Relaxed point defects in Bi2YO4Cl (P4/mmm)

Each is one defect in a periodic cell, named by the atoms that it adds and removes. Nearby atoms may have rearranged, and its site needn't be the most stable one. Unless it was free, the lattice is the bulk crystal's, which may come from another functional.

Bi in place of one Cl atom (Bi17Cl7O32Y8, charge +2, atomic moments summing to 1.5 μB), loosely relaxed in r2SCAN:
64
Lattice="-7.7205 -7.7205 0 7.7205 -7.7205 0 0 -7.7205 8.9808" pbc="T T T"
Y 0.001 -7.725 0.015
O -0.007 -13.517 1.37
O -1.941 -11.571 1.364
O 1.925 -11.581 1.379
O -3.862 -9.656 1.365
O -0.004 -9.66 1.388
O 3.836 -9.662 1.374
O -5.804 -7.724 1.364
O -1.939 -7.723 1.388
O 1.927 -7.724 1.398
O 5.78 -7.725 1.363
O -3.864 -5.792 1.373
O -0.004 -5.788 1.389
O 3.838 -5.788 1.369
O -1.941 -3.877 1.366
O 1.928 -3.872 1.371
O -0.003 -1.933 1.371
Bi -1.972 -13.48 2.44
Bi 1.949 -13.488 2.44
Bi -5.766 -9.688 2.438
Bi 5.752 -9.688 2.433
Bi -1.922 -9.643 2.506
Bi 1.911 -9.643 2.515
Bi -1.92 -5.809 2.509
Bi 1.914 -5.807 2.514
Cl -0.009 -19.256 4.485
Bi -0.006 -15.455 4.485
Cl -3.792 -15.447 4.495
Cl 3.785 -15.44 4.476
Cl -3.864 -11.579 4.484
Cl 0 -11.629 4.485
Cl 3.859 -11.579 4.486
Cl -0.004 -7.721 4.485
Bi -1.959 -17.403 6.535
Bi 1.963 -17.412 6.531
Bi -5.807 -13.527 6.462
Bi -1.962 -13.482 6.529
Bi 1.957 -13.484 6.53
Bi 5.8 -13.529 6.454
Bi -1.921 -9.644 6.458
Bi 1.911 -9.642 6.46
O -0.004 -21.228 7.58
O -1.936 -19.311 7.592
O 1.933 -19.317 7.608
O -3.866 -17.375 7.598
O -0.004 -17.373 7.598
O 3.876 -17.382 7.6
O -5.79 -15.443 7.581
O -1.925 -15.442 7.605
O 1.932 -15.447 7.607
O 5.785 -15.443 7.572
O -3.867 -13.512 7.602
O -0.003 -13.517 7.6
O 3.872 -13.509 7.594
O -1.934 -11.578 7.596
O 1.933 -11.572 7.599
O -0.003 -9.66 7.581
Y -0.005 -19.305 8.975
Y 3.856 -19.3 8.977
Y -3.864 -15.443 8.975
Y 3.856 -15.445 8.975
Y -0.004 -11.585 8.975
Y 3.856 -11.591 8.973
Y -0.01 -7.725 8.955

Bi in place of one Cl atom (Bi17Cl7O32Y8, charge +4), loosely relaxed in r2SCAN:
64
Lattice="-7.7205 -7.7205 0 7.7205 -7.7205 0 0 -7.7205 8.9808" pbc="T T T"
Y 0.043 -11.599 0.031
Y -3.88 -7.675 0.03
Y 0.023 -7.7 0.031
Y 3.818 -3.905 0.045
O 3.822 -9.662 1.326
O 5.791 -7.724 1.327
O -1.94 -3.895 1.32
O 0.004 -1.935 1.326
O 0.004 -13.517 1.374
O -1.935 -11.56 1.371
O 1.941 -11.575 1.395
O 0.002 -9.654 1.406
O -3.849 -9.648 1.37
O -5.803 -7.709 1.375
O -1.932 -7.719 1.408
O 1.947 -7.723 1.407
O -3.851 -5.778 1.396
O -0.002 -5.772 1.404
O 3.862 -5.793 1.387
O 1.929 -3.859 1.391
Bi 5.728 -9.717 2.152
Bi -1.934 -13.42 2.449
Bi 1.953 -13.49 2.487
Bi -5.707 -9.651 2.454
Bi 1.872 -9.654 2.529
Bi -1.92 -9.637 2.525
Bi -1.931 -5.85 2.529
Bi 1.92 -5.802 2.504
Cl -0.02 -18.924 4.49
Bi -0.858 -16.26 4.496
Cl -3.507 -15.456 4.488
Cl 3.853 -15.426 4.476
Cl -3.851 -11.574 4.484
Cl 0.018 -11.598 4.49
Cl 4.03 -11.41 4.486
Cl 0.024 -7.699 4.489
Bi 5.788 -13.566 6.441
Bi 1.873 -9.653 6.441
Bi -1.917 -9.639 6.44
Bi 2.022 -17.376 6.517
Bi -5.799 -13.517 6.466
Bi 1.952 -13.49 6.482
Bi -1.934 -13.421 6.518
Bi -1.999 -17.444 6.813
O 0.003 -21.21 7.562
O 1.931 -19.295 7.586
O -0.004 -17.367 7.627
O 3.889 -17.373 7.599
O -5.768 -15.44 7.56
O -1.93 -15.438 7.631
O 1.927 -15.437 7.597
O 5.793 -15.435 7.554
O -3.858 -13.507 7.583
O 0.012 -13.521 7.593
O 3.869 -13.497 7.575
O -1.923 -11.562 7.601
O 1.946 -11.573 7.575
O 0.005 -9.65 7.555
O -1.938 -19.338 7.656
O -3.892 -17.38 7.66
Y -7.697 -15.417 8.932
Y 3.841 -15.401 8.938
Y -3.9 -11.617 8.929
Y 0.045 -11.602 8.938

Bi in place of one Cl atom (Bi17Cl7O32Y8, charge +3, atomic moments summing to 0.8 μB), loosely relaxed in r2SCAN:
64
Lattice="-7.7205 -7.7205 0 7.7205 -7.7205 0 0 -7.7205 8.9808" pbc="T T T"
Y -0.005 -11.587 0.005
Y 0.001 -7.714 0.025
O 3.794 -9.657 1.348
O -3.84 -9.646 1.34
O -5.792 -7.705 1.34
O 5.768 -7.717 1.34
O -0.011 -13.534 1.385
O -1.944 -11.587 1.379
O 1.92 -11.592 1.388
O -0.007 -9.66 1.395
O -1.938 -7.718 1.406
O 1.924 -7.718 1.414
O -3.858 -5.785 1.387
O -0.002 -5.766 1.393
O 3.841 -5.785 1.383
O -1.945 -3.864 1.355
O 1.938 -3.853 1.371
O 0 -1.923 1.362
Bi -5.72 -9.653 2.359
Bi 5.687 -9.67 2.366
Bi -1.957 -13.486 2.466
Bi 1.942 -13.48 2.471
Bi 1.892 -9.652 2.527
Bi -1.908 -9.648 2.517
Bi -1.933 -5.815 2.503
Bi 1.925 -5.818 2.51
Cl -0.004 -18.909 4.486
Bi -0.013 -16.209 4.481
Cl -3.821 -15.445 4.495
Cl 3.812 -15.446 4.476
Cl -0.004 -11.659 4.485
Cl -3.948 -11.497 4.478
Cl 3.944 -11.493 4.492
Cl -0.004 -7.694 4.484
Bi -1.9 -9.651 6.442
Bi -5.797 -13.536 6.464
Bi -1.951 -13.48 6.5
Bi 1.948 -13.485 6.504
Bi 5.786 -13.539 6.46
Bi 1.9 -9.647 6.451
Bi -2.009 -17.374 6.611
Bi 2.026 -17.39 6.605
O -0.007 -21.207 7.576
O -1.945 -19.293 7.597
O 1.937 -19.306 7.615
O -3.889 -17.365 7.628
O -0.007 -17.363 7.606
O 3.919 -17.378 7.622
O -5.791 -15.437 7.564
O -1.937 -15.426 7.629
O 1.945 -15.437 7.629
O 5.787 -15.438 7.554
O -3.872 -13.504 7.582
O 0.003 -13.534 7.585
O 3.87 -13.506 7.587
O -1.929 -11.591 7.581
O 1.936 -11.585 7.59
O -0.001 -9.658 7.573
Y -0.011 -7.714 8.945
Y -3.864 -15.401 8.976
Y 3.857 -15.419 8.976
Y -3.864 -11.603 8.976
Y -0.004 -11.587 8.964
Y 3.857 -11.613 8.974

Bi in place of one Cl atom (Bi17Cl7O32Y8, charge +1, atomic moments summing to 2.3 μB), loosely relaxed in r2SCAN:
64
Lattice="-7.7205 -7.7205 0 7.7205 -7.7205 0 0 -7.7205 8.9808" pbc="T T T"
Y -0.005 -7.725 0.003
O -0.004 -13.516 1.373
O -1.938 -11.574 1.366
O 1.926 -11.573 1.365
O -3.851 -9.656 1.365
O -0.004 -9.657 1.383
O 3.84 -9.658 1.367
O -5.796 -7.725 1.371
O -1.936 -7.724 1.384
O 1.925 -7.724 1.386
O 5.781 -7.725 1.368
O -3.851 -5.793 1.365
O -0.004 -5.792 1.383
O 3.84 -5.792 1.367
O -1.938 -3.876 1.365
O 1.927 -3.877 1.365
O -0.004 -1.934 1.373
Bi -1.968 -13.482 2.453
Bi 1.961 -13.482 2.453
Bi -5.761 -9.688 2.453
Bi 5.753 -9.688 2.451
Bi -1.924 -9.645 2.495
Bi 1.917 -9.646 2.497
Bi -1.924 -5.804 2.498
Bi 1.917 -5.804 2.501
Cl -0.005 -19.289 4.485
Bi -0.004 -15.446 4.485
Cl 3.847 -15.446 4.484
Cl -3.863 -11.582 4.485
Cl -0.005 -11.597 4.485
Cl 3.855 -11.582 4.485
Cl -0.005 -7.725 4.486
Cl 3.867 -7.725 4.487
Bi -1.969 -17.409 6.517
Bi 1.959 -17.408 6.517
Bi -5.805 -13.523 6.471
Bi -1.969 -13.482 6.516
Bi 1.958 -13.482 6.516
Bi 5.794 -13.524 6.47
Bi -1.926 -9.645 6.473
Bi 1.916 -9.645 6.473
O -0.005 -21.232 7.586
O -1.935 -19.317 7.604
O 1.929 -19.316 7.604
O -3.879 -17.376 7.603
O -0.004 -17.374 7.595
O 3.872 -17.378 7.603
O -5.793 -15.444 7.585
O -1.933 -15.445 7.597
O 1.931 -15.445 7.602
O 5.787 -15.444 7.584
O -3.878 -13.513 7.604
O -0.005 -13.515 7.597
O 3.871 -13.512 7.603
O -1.935 -11.573 7.603
O 1.929 -11.573 7.603
O -0.004 -9.656 7.586
Y -0.005 -19.305 8.975
Y -3.864 -15.445 8.975
Y 3.856 -15.445 8.975
Y -3.864 -11.583 8.975
Y -0.005 -11.584 8.975
Y 3.856 -11.586 8.975
Y -0.004 -7.724 8.966

Bi in place of one Y atom (Bi17Cl8O32Y7, charge +2), loosely relaxed in r2SCAN:
64
Lattice="-7.7205 -7.7205 0 7.7205 -7.7205 0 0 -7.7205 8.9808" pbc="T T T"
Y -3.86 -11.579 0
Y 0.001 -7.719 -0.001
Y 3.818 -7.718 0.001
Y -3.859 -3.859 -0.001
Y 0.001 -3.902 -0.001
O -0.001 -13.586 1.313
O -5.867 -7.719 1.308
O 5.865 -7.722 1.321
O 0 -1.855 1.316
O -1.916 -11.585 1.387
O 1.914 -11.588 1.387
O -3.865 -9.633 1.388
O 0.002 -9.648 1.382
O 3.867 -9.638 1.386
O -1.93 -7.718 1.38
O 1.929 -7.72 1.384
O -3.868 -5.805 1.388
O 0.001 -5.79 1.385
O 3.87 -5.803 1.387
O -1.918 -3.853 1.386
O 1.916 -3.852 1.389
Bi -1.95 -13.486 2.498
Bi 1.954 -13.485 2.498
Bi -5.767 -9.671 2.494
Bi 5.767 -9.672 2.501
Bi -1.917 -9.637 2.51
Bi 1.921 -9.639 2.51
Bi -1.918 -5.801 2.509
Bi 1.92 -5.801 2.508
Cl 0 -15.443 4.505
Cl -3.86 -11.574 4.487
Cl 0.001 -11.576 4.487
Cl 3.859 -11.585 4.492
Cl -3.857 -7.72 4.486
Cl 0.004 -7.716 4.463
Cl 3.857 -7.719 4.486
Cl 0.004 -3.864 4.485
Bi -1.916 -17.355 6.46
Bi 1.917 -17.355 6.462
Bi -5.767 -13.486 6.482
Bi -1.917 -13.522 6.462
Bi 1.916 -13.524 6.465
Bi 5.77 -13.489 6.484
Bi -1.952 -9.673 6.48
Bi 1.952 -9.672 6.483
O -1.916 -19.305 7.59
O 1.921 -19.303 7.59
O -3.865 -17.358 7.589
O 0 -17.368 7.595
O 3.868 -17.354 7.589
O -1.926 -15.44 7.594
O 1.931 -15.441 7.598
O -3.864 -13.522 7.59
O -0.001 -13.511 7.596
O 3.866 -13.524 7.589
O -1.914 -11.573 7.589
O 1.919 -11.575 7.591
O 0.003 -21.3 7.66
O -5.862 -15.439 7.656
O 5.866 -15.438 7.668
O 0 -9.578 7.663
Y 0.001 -19.257 8.978
Y -3.818 -15.44 8.976
Bi 0.001 -7.719 8.974

One O vacancy (Bi32Cl16O63Y16, charge +2), relaxed in r2SCAN:
127
Lattice="7.7205 7.7205 -8.9808 7.7205 -7.7205 -8.9808 -7.7205 7.7205 -8.9808" pbc="T T T"
Bi 5.826 5.806 -24.449
Bi 9.614 5.807 -24.45
Bi 5.546 9.651 -24.302
Cl 7.72 3.883 -22.468
Cl 3.861 3.871 -22.448
Bi 5.799 5.796 -20.448
Bi 9.642 5.796 -20.448
O 7.72 1.929 -19.37
O 1.932 3.91 -19.361
O 3.825 1.929 -19.322
O 11.616 1.929 -19.321
O 5.773 3.847 -19.338
O 9.668 3.847 -19.338
O 3.867 5.796 -19.341
O 7.72 5.778 -19.326
O 1.939 7.727 -19.335
O 5.795 7.716 -19.322
O 3.864 9.649 -19.325
O 1.939 11.572 -19.335
Y 3.862 3.863 -17.979
Y 7.72 3.869 -17.971
Y 3.854 7.719 -17.947
Y 7.72 7.716 -17.935
Y 3.854 11.582 -17.947
O 5.795 0.004 -16.583
O 9.645 0.004 -16.583
O 1.769 0.198 -16.574
O 13.671 0.199 -16.574
O 7.72 1.931 -16.618
O 1.769 3.664 -16.573
O 5.795 3.858 -16.583
O 9.644 3.859 -16.583
O 3.791 5.721 -16.579
O -0.001 5.796 -16.637
O 7.72 5.791 -16.553
O 1.921 7.709 -16.551
O 5.763 7.7 -16.564
O -0.001 9.652 -16.585
O 3.848 9.652 -16.569
O 1.921 11.595 -16.551
O -0.001 13.507 -16.637
O 3.924 1.931 -16.523
O 11.516 1.931 -16.523
Bi 5.784 -1.913 -15.461
Bi 9.656 -1.913 -15.46
Bi -1.895 5.776 -15.468
Bi 1.894 5.776 -15.469
Bi 5.784 5.775 -15.461
Bi 9.656 5.775 -15.46
Bi 5.778 9.651 -15.453
Bi 5.864 1.931 -15.443
Bi 9.575 1.931 -15.444
Bi -1.927 9.652 -15.448
Bi 1.926 9.652 -15.448
Bi 2.174 1.931 -15.321
Cl 3.858 -3.849 -13.467
Cl 3.855 0.032 -13.508
Cl 7.72 -0.001 -13.494
Cl 11.585 0.032 -13.508
Cl 3.855 3.828 -13.509
Cl 11.585 3.828 -13.508
Cl 7.72 3.862 -13.494
Cl -3.859 7.71 -13.467
Cl -0.001 7.698 -13.487
Cl 3.858 7.709 -13.467
Cl 7.72 -3.856 -13.44
Cl -0.001 0.005 -13.439
Cl 0 3.855 -13.439
Cl 7.72 7.717 -13.44
Bi 5.761 -1.894 -11.513
Bi 9.679 -1.894 -11.513
Bi 5.778 1.929 -11.471
Bi 9.662 1.929 -11.471
Bi -1.922 5.783 -11.467
Bi 1.921 5.783 -11.467
Bi 5.761 5.753 -11.512
Bi 9.679 5.753 -11.513
Bi -1.933 9.65 -11.483
Bi 1.932 9.65 -11.482
Bi -1.916 1.929 -11.445
Bi 1.915 1.929 -11.445
O 5.788 -3.81 -10.379
O 3.852 -1.924 -10.36
O 7.72 -1.885 -10.425
O 5.781 0.006 -10.354
O 7.72 1.929 -10.376
O 5.781 3.852 -10.354
O 7.72 5.743 -10.424
O -3.854 5.783 -10.36
O 3.853 5.783 -10.36
O -5.789 7.669 -10.38
O -1.947 7.731 -10.357
O 1.947 7.731 -10.357
O 5.788 7.669 -10.38
O 1.925 -0.005 -10.341
O -0.001 1.929 -10.324
O 3.856 1.929 -10.344
O -1.925 3.863 -10.34
O 1.925 3.863 -10.341
O 0 5.801 -10.345
O 7.72 -5.791 -10.146
Y 7.72 -3.718 -9.106
Y 7.72 7.578 -9.107
Y 3.858 -3.858 -8.998
Y 3.865 -0.002 -8.966
Y 7.72 0.031 -8.99
Y 7.72 3.829 -8.99
Y -0.001 3.865 -8.954
Y 3.865 3.862 -8.966
Y -3.859 7.718 -8.999
Y 0 7.712 -8.99
Y 3.858 7.718 -8.998
O 5.952 -4.058 -7.592
O 3.929 -2 -7.598
O 1.956 -0.02 -7.583
O 5.798 -0.012 -7.569
O -0.001 1.931 -7.575
O 3.871 1.931 -7.589
O -1.957 3.883 -7.582
O 1.956 3.883 -7.582
O 5.798 3.875 -7.57
O -0.001 5.792 -7.573
O -3.929 5.862 -7.598
O 3.928 5.862 -7.597
Bi 1.941 1.931 -6.472
Bi -1.914 1.93 -2.444
Bi 1.913 1.93 -2.445

One Bi vacancy (Bi31Cl16O64Y16, charge -3), relaxed in r2SCAN:
127
Lattice="7.7205 7.7205 -8.9808 7.7205 -7.7205 -8.9808 -7.7205 7.7205 -8.9808" pbc="T T T"
Bi 5.771 5.771 -24.437
Cl 7.67 7.67 -22.379
Bi 5.785 5.782 -20.465
Bi 9.651 5.787 -20.484
Bi 5.789 9.649 -20.483
O 3.834 1.929 -19.457
O 1.931 3.832 -19.458
O 7.721 5.79 -19.356
O 5.793 7.719 -19.356
O 7.73 1.929 -19.334
O 11.573 1.929 -19.335
O 5.801 3.854 -19.349
O 9.651 3.867 -19.342
O 3.857 5.799 -19.349
O 1.931 7.727 -19.335
O 3.869 9.649 -19.342
O 1.931 11.571 -19.334
Y 7.707 -0.002 -17.956
Y 11.595 -0.002 -17.956
Y 7.708 3.862 -17.956
Y -0.001 7.707 -17.957
Y 3.863 7.707 -17.957
Y -0.001 11.594 -17.956
Y 0.038 0.037 -17.94
Y 3.823 0.038 -17.939
Y 0.038 3.823 -17.941
Y 3.825 3.824 -17.941
O 1.93 -0.254 -16.816
O -0.255 1.931 -16.817
O 4.119 1.932 -16.819
O 1.932 4.121 -16.82
O 5.842 -0.076 -16.552
O 13.459 -0.076 -16.552
O 9.651 -0.002 -16.576
O 7.721 1.931 -16.597
O 11.581 1.931 -16.598
O 5.843 3.94 -16.554
O 9.651 3.866 -16.577
O -0.076 5.843 -16.553
O 3.938 5.844 -16.554
O 7.754 5.825 -16.606
O 1.931 7.723 -16.597
O 5.824 7.755 -16.606
O -0.004 9.651 -16.576
O 3.865 9.652 -16.577
O 1.93 11.582 -16.597
O -0.077 13.46 -16.553
Bi 1.93 -1.867 -15.514
Bi 5.81 -1.949 -15.456
Bi 9.651 -1.943 -15.478
Bi -1.868 1.931 -15.515
Bi 5.73 1.932 -15.515
Bi 9.651 1.931 -15.474
Bi 1.931 5.731 -15.515
Bi -1.949 5.81 -15.457
Bi 5.811 5.812 -15.457
Bi -1.943 9.651 -15.478
Bi 1.931 9.652 -15.474
Cl 3.911 -0.05 -13.399
Cl 7.748 -0.005 -13.447
Cl 11.554 -0.004 -13.447
Cl -0.05 3.91 -13.399
Cl 3.911 3.91 -13.399
Cl 7.748 3.864 -13.447
Cl 11.555 3.864 -13.447
Cl -0.004 7.746 -13.446
Cl 3.866 7.746 -13.446
Cl -0.004 11.554 -13.446
Cl 3.865 11.554 -13.446
Bi 1.931 1.929 -11.551
Bi 5.798 -1.938 -11.484
Bi 9.651 -1.94 -11.482
Bi 5.793 1.929 -11.502
Bi 9.651 1.929 -11.469
Bi -1.936 5.796 -11.483
Bi 1.931 5.791 -11.502
Bi 5.798 5.795 -11.483
Bi -1.938 9.649 -11.482
Bi 1.931 9.649 -11.47
O 7.747 -5.791 -10.476
O -5.79 7.746 -10.476
O 5.781 -3.866 -10.369
O 3.861 -1.93 -10.375
O 7.726 -1.922 -10.368
O 1.931 0.003 -10.401
O 5.79 -0.002 -10.375
O 0.006 1.929 -10.401
O 3.856 1.929 -10.401
O 7.713 1.929 -10.361
O -1.928 3.859 -10.375
O 1.931 3.854 -10.401
O 5.79 3.858 -10.375
O -3.864 5.78 -10.367
O 0.001 5.788 -10.374
O 3.861 5.788 -10.375
O 7.726 5.779 -10.366
O -1.92 7.724 -10.366
O 1.931 7.711 -10.361
O 5.782 7.723 -10.367
Y 3.874 -3.858 -8.976
Y 0.008 0.007 -9.013
Y 3.854 0.007 -9.013
Y -3.858 3.874 -8.975
Y 0.008 3.853 -9.012
Y 3.854 3.853 -9.012
O 5.74 -3.782 -7.574
O 3.828 -1.896 -7.625
O 1.931 0.019 -7.625
O 5.758 0.033 -7.625
O 0.018 1.931 -7.625
O 3.843 1.931 -7.626
O -1.896 3.829 -7.624
O 1.93 3.844 -7.625
O 5.758 3.829 -7.624
O -3.783 5.74 -7.572
O 0.033 5.758 -7.625
O 3.828 5.758 -7.625
Bi 1.93 -1.916 -6.497
Bi -1.916 1.931 -6.497
Bi 1.931 1.931 -6.508
Cl 0.004 0.003 -4.53
Cl 3.858 0.002 -4.53
Cl 0.004 3.857 -4.53
Cl 3.857 3.857 -4.53
Bi 1.931 1.929 -2.613
Bi 1.931 -1.922 -2.501
Bi -1.921 1.929 -2.501

One interstitial O atom (Bi32Cl16O65Y16, charge -2), relaxed in r2SCAN:
129
Lattice="7.7205 7.7205 -8.9808 7.7205 -7.7205 -8.9808 -7.7205 7.7205 -8.9808" pbc="T T T"
Bi 9.65 5.732 -24.41
Bi 5.795 5.796 -24.448
Bi 5.734 9.652 -24.413
Cl 7.719 7.72 -22.444
Bi 5.787 5.786 -20.457
Bi 1.93 1.93 -20.192
O 4.032 1.933 -19.386
O 5.819 3.881 -19.358
O 1.929 4.028 -19.379
O 3.882 5.815 -19.357
O 7.741 1.929 -19.321
O 11.561 1.929 -19.321
O 9.651 3.868 -19.348
O 7.734 5.807 -19.339
O 1.93 7.738 -19.321
O 5.807 7.732 -19.339
O 3.869 9.649 -19.347
O 1.931 11.558 -19.321
Y 0.07 0.068 -17.961
Y 3.788 0.071 -17.961
O 1.937 1.906 -17.961
Y 0.058 3.801 -17.962
Y 3.799 3.798 -17.962
Y 7.712 3.877 -17.962
Y 3.877 7.711 -17.962
O 5.815 -0.018 -16.565
O 9.65 -0.007 -16.576
O 13.486 -0.018 -16.565
O 7.741 1.932 -16.603
O 11.56 1.932 -16.603
O 5.818 3.884 -16.567
O 9.65 3.871 -16.575
O -0.022 5.818 -16.567
O 3.881 5.817 -16.567
O 7.734 5.809 -16.585
O 1.93 7.741 -16.602
O 5.806 7.735 -16.584
O -0.009 9.651 -16.576
O 3.869 9.651 -16.576
O 1.93 11.56 -16.602
O -0.021 13.484 -16.566
O 1.929 -0.173 -16.532
O -0.171 1.935 -16.541
O 4.032 1.935 -16.538
O 1.929 4.03 -16.546
Bi 1.929 1.932 -15.732
Bi 5.785 -1.923 -15.468
Bi 9.65 -1.937 -15.463
Bi 9.65 1.931 -15.471
Bi -1.928 5.788 -15.467
Bi 5.787 5.788 -15.467
Bi -1.94 9.652 -15.462
Bi 1.93 9.651 -15.471
Bi 5.847 1.932 -15.431
Bi 1.93 5.845 -15.435
Cl 3.862 -0.001 -13.463
Cl 7.733 0.011 -13.471
Cl 11.569 0.011 -13.472
Cl 7.732 3.849 -13.473
Cl 11.57 3.848 -13.473
Cl -0.001 3.862 -13.466
Cl 3.861 3.862 -13.465
Cl 0.013 7.731 -13.472
Cl 3.847 7.731 -13.471
Cl 7.719 7.72 -13.479
Cl 0.011 11.569 -13.47
Cl 3.849 11.569 -13.469
Bi 1.93 -1.921 -11.481
Bi 5.793 -1.934 -11.476
Bi 9.65 -1.877 -11.509
Bi -1.921 1.93 -11.48
Bi 1.93 1.93 -11.499
Bi 5.781 1.93 -11.48
Bi 9.651 1.928 -11.471
Bi 9.651 5.731 -11.512
Bi -1.936 5.795 -11.475
Bi 1.93 5.782 -11.48
Bi 5.795 5.794 -11.475
Bi -1.873 9.65 -11.511
Bi 1.93 9.65 -11.471
Bi 5.734 9.65 -11.51
O 7.549 -5.787 -10.401
O 5.762 -3.839 -10.376
O 3.846 -1.914 -10.358
O 7.698 -1.905 -10.376
O 1.93 0.01 -10.369
O 5.773 0.012 -10.359
O 0.01 1.93 -10.368
O 3.85 1.93 -10.368
O 7.712 1.929 -10.367
O -1.914 3.847 -10.359
O 1.93 3.85 -10.368
O 5.774 3.846 -10.358
O -3.84 5.763 -10.376
O 0.012 5.774 -10.358
O 3.848 5.774 -10.358
O 7.7 5.762 -10.376
O -5.792 7.546 -10.408
O -1.905 7.7 -10.376
O 1.931 7.711 -10.366
O 5.766 7.699 -10.376
Y 3.868 -3.843 -8.981
Y 0.007 0.008 -8.981
Y 3.852 0.008 -8.981
Y 7.703 -0.009 -8.981
Y -3.844 3.871 -8.981
Y 0.006 3.855 -8.981
Y 3.853 3.854 -8.981
Y 7.704 3.871 -8.981
Y -0.011 7.705 -8.981
Y 3.871 7.705 -8.981
O 5.762 -3.837 -7.586
O 3.846 -1.912 -7.604
O 1.929 0.012 -7.593
O 5.773 0.015 -7.603
O 0.009 1.932 -7.594
O 3.849 1.932 -7.594
O -1.914 3.849 -7.603
O 5.773 3.849 -7.603
O 1.929 3.852 -7.593
O -3.841 5.765 -7.585
O 0.012 5.776 -7.603
O 3.848 5.776 -7.603
Bi 1.93 -1.919 -6.481
Bi -1.922 1.932 -6.482
Bi 1.929 1.932 -6.464
Cl 3.862 -0.001 -4.498
Cl -0.001 3.862 -4.497
Cl 3.861 3.862 -4.497
